Relaxed surfaces of NiTi2O5 (Cmcm)

Miller indices refer to the conventional cell with roughly a = 3.7 Å, b = 9.7 Å, c = 10.0 Å. A slab's termination, or an adsorbate's site, needn't be the most stable one. Unless it was free, the lattice is the bulk crystal's, which may come from another functional.

A (110) slab (6 Ni, 30 O and 12 Ti atoms), relaxed in r2SCAN:
48
Lattice="5.1406 0 0 0 9.9195 0 0 0 23.966" pbc="T T F"
O 1.085 5.48 7.426
O 1.085 9.4 7.426
O 2.046 2.48 7.48
Ni 2.056 7.44 7.843
Ti 2.426 0.742 8.099
Ti 2.426 4.218 8.099
O 3.398 6.065 8.063
O 3.398 8.815 8.063
O 4.168 1.105 8.669
O 4.168 3.855 8.669
Ti 4.979 5.603 8.787
Ti 4.979 9.276 8.787
O 0.624 7.44 9.206
Ni 0.226 2.48 9.267
O 1.464 0.804 9.635
O 1.464 4.156 9.635
O 4.709 5.549 10.828
O 4.709 9.33 10.828
Ni 0.652 7.44 11.204
O 0.298 2.48 11.263
Ti 1.11 0.678 11.613
Ti 1.11 4.282 11.613
O 1.965 6.074 11.694
O 1.965 8.805 11.694
O 2.737 1.115 12.272
O 2.737 3.845 12.272
Ti 3.591 5.637 12.353
Ti 3.591 9.242 12.353
O 4.403 7.44 12.702
Ni 4.05 2.48 12.761
O 5.133 0.59 13.138
O 5.133 4.37 13.138
O 3.237 5.764 14.33
O 3.237 9.116 14.33
Ni 4.476 7.44 14.697
O 4.077 2.48 14.76
Ti 4.862 0.643 15.18
Ti 4.862 4.317 15.18
O 0.533 6.064 15.296
O 0.533 8.815 15.296
O 1.303 1.105 15.903
O 1.303 3.855 15.903
Ti 2.276 5.702 15.867
Ti 2.276 9.177 15.867
Ni 2.645 2.48 16.124
O 3.616 0.52 16.54
O 3.616 4.44 16.54
O 2.654 7.44 16.487

A (023) slab (8 Ni, 40 O and 16 Ti atoms), relaxed in r2SCAN:
64
Lattice="3.787 0 0 1.8935 17.4345 0 0 0 25.2238" pbc="T T F"
O 3.787 2.464 7.334
O 1.894 8.078 7.826
O 3.787 5.473 7.932
O 1.894 0.305 8.099
Ni 1.894 6.142 8.149
O 1.894 11.779 8.21
Ti 3.787 0.908 8.332
Ti 3.787 3.764 8.616
Ti 1.894 9.591 8.586
O 3.787 10.073 8.641
Ti 3.787 12.162 8.707
Ni 3.787 15.964 9.002
O 1.894 3.98 9.097
O 3.787 13.932 9.069
O 1.894 16.416 9.383
O 3.787 1.934 9.741
O 1.894 6.408 10.074
O 1.894 9.344 10.485
O 3.787 11.901 10.527
O 3.787 4.312 10.829
Ni 3.787 9.949 10.893
Ti 1.894 4.661 11.01
O 3.787 15.709 11.112
Ti 3.787 13.663 11.186
O 1.894 13.997 11.329
Ti 1.894 16.194 11.285
Ti 1.894 7.528 11.479
Ni 3.787 2.343 11.624
O 3.787 7.955 11.723
O 3.787 0.422 11.953
O 1.894 2.939 12.144
O 1.894 5.866 12.432
O 3.787 10.358 12.792
O 3.787 13.285 13.08
O 1.894 15.801 13.271
O 1.894 8.268 13.5
Ni 1.894 13.88 13.6
Ti 3.787 8.695 13.745
Ti 3.787 0.029 13.939
O 3.787 2.227 13.894
Ti 1.894 2.56 14.039
O 1.894 0.514 14.112
Ti 3.787 11.561 14.215
Ni 1.894 6.275 14.331
O 1.894 11.912 14.395
O 1.894 4.323 14.697
O 3.787 6.879 14.738
O 3.787 9.816 15.149
O 1.894 14.289 15.483
O 1.894 17.242 15.841
O 3.787 12.244 16.126
Ni 1.894 0.26 16.222
O 1.894 2.292 16.153
Ti 1.894 4.062 16.516
O 1.894 6.151 16.583
Ti 3.787 6.633 16.638
Ti 1.894 12.46 16.608
Ti 1.894 15.315 16.893
O 3.787 4.445 17.014
Ni 3.787 10.082 17.075
O 3.787 15.918 17.125
O 1.894 10.75 17.291
O 3.787 8.146 17.398
O 1.894 13.76 17.891

A (100) slab (12 Ni, 60 O and 24 Ti atoms), relaxed in r2SCAN:
96
Lattice="9.5583 0 0 0 9.9195 0 0 0 24.1676" pbc="T T F"
O 0.44 1.087 7.19
O 7.543 2.48 7.197
O 0.44 3.873 7.19
O 9.118 6.045 7.184
O 2.016 7.44 7.2
O 9.118 8.835 7.184
O 2.859 0.568 7.378
Ni 1.742 2.48 7.432
O 2.859 4.392 7.378
O 6.699 5.527 7.378
Ni 7.817 7.44 7.43
O 6.699 9.352 7.378
Ti 8.202 0.696 7.484
Ti 8.202 4.264 7.484
Ti 1.356 5.655 7.485
Ti 1.356 9.224 7.485
Ti 3.483 0.665 9.116
Ti 3.483 4.295 9.116
Ti 6.075 5.625 9.116
Ti 6.075 9.255 9.116
O 5.245 1.128 9.155
O 2.602 2.48 9.223
Ni 6.652 2.48 9.229
O 5.245 3.832 9.155
O 4.313 6.088 9.155
Ni 2.906 7.44 9.228
O 6.957 7.44 9.221
O 4.313 8.792 9.155
O 7.889 0.714 9.281
O 7.889 4.246 9.281
O 1.669 5.673 9.282
O 1.669 9.206 9.282
O 3.002 0.604 11.09
Ni 1.86 2.48 11.111
O 3.002 4.356 11.09
O 6.556 5.565 11.09
Ni 7.698 7.44 11.109
O 6.556 9.315 11.09
Ti 8.268 0.683 11.24
O 0.456 1.125 11.202
O 7.385 2.48 11.16
O 0.456 3.835 11.202
Ti 8.268 4.277 11.24
Ti 1.291 5.643 11.24
O 9.102 6.085 11.2
O 2.174 7.44 11.161
O 9.102 8.794 11.2
Ti 1.291 9.236 11.24
Ti 3.489 0.683 12.928
Ti 3.489 4.277 12.928
Ti 6.07 5.643 12.927
Ti 6.07 9.236 12.927
O 5.235 1.125 12.965
O 2.605 2.48 13.008
O 5.235 3.835 12.965
O 4.323 6.085 12.968
O 6.953 7.44 13.006
O 4.323 8.794 12.968
O 7.781 0.604 13.077
Ni 6.639 2.48 13.057
O 7.781 4.356 13.077
O 1.777 5.565 13.078
Ni 2.919 7.44 13.058
O 1.777 9.315 13.078
O 3.11 0.714 14.887
Ni 1.873 2.48 14.939
O 7.381 2.48 14.945
O 3.11 4.246 14.887
O 6.448 5.673 14.886
O 2.178 7.44 14.947
Ni 7.685 7.44 14.939
O 6.448 9.206 14.886
O 0.466 1.128 15.013
O 0.466 3.832 15.013
O 9.092 6.088 15.013
O 9.092 8.792 15.013
Ti 8.262 0.665 15.051
Ti 8.262 4.295 15.051
Ti 1.296 5.625 15.051
Ti 1.296 9.255 15.051
Ti 3.423 0.696 16.683
Ni 6.521 2.48 16.736
Ti 3.423 4.264 16.683
Ti 6.135 5.655 16.683
Ni 3.038 7.44 16.738
Ti 6.135 9.224 16.683
O 7.638 0.568 16.789
O 7.638 4.392 16.789
O 1.92 5.527 16.789
O 1.92 9.352 16.789
O 5.22 1.087 16.978
O 2.764 2.48 16.971
O 5.22 3.873 16.978
O 4.339 6.045 16.984
O 6.795 7.44 16.967
O 4.339 8.835 16.984

A (001) slab (4 Ni, 20 O and 8 Ti atoms), relaxed in r2SCAN with the first 16 atoms held:
32
Lattice="3.787 0 0 1.8935 4.7792 0 0 0 33.1872" pbc="T T F"
O 3.787 0.449 12.31
O 3.787 3.02 12.81
Ti 1.894 3.484 12.76
Ti 3.787 1.295 14.115
O 1.894 1.76 14.065
O 1.894 4.33 14.566
O 3.787 2.162 15.918
Ni 1.894 2.921 15.918
O 1.894 4.33 17.27
Ti 3.787 1.295 17.72
O 1.894 1.76 17.77
O 3.787 3.02 19.025
Ti 1.894 3.484 19.075
O 3.787 0.449 19.526
Ni 3.787 1.859 20.877
O 1.894 2.617 20.877
O 1.894 4.363 7.368
O 1.894 1.734 7.901
Ti 3.787 1.208 8.031
Ti 1.894 3.404 9.038
O 3.787 3.048 9.126
O 3.787 0.429 9.663
Ni 3.787 1.885 11
O 1.894 2.62 10.951
O 3.787 0.44 22.221
O 3.787 3.031 22.73
Ti 1.894 3.497 22.654
O 1.894 1.719 23.908
Ti 3.787 1.299 24.077
O 1.894 4.326 24.541
Ni 1.894 2.747 25.622
O 3.787 2.27 25.709
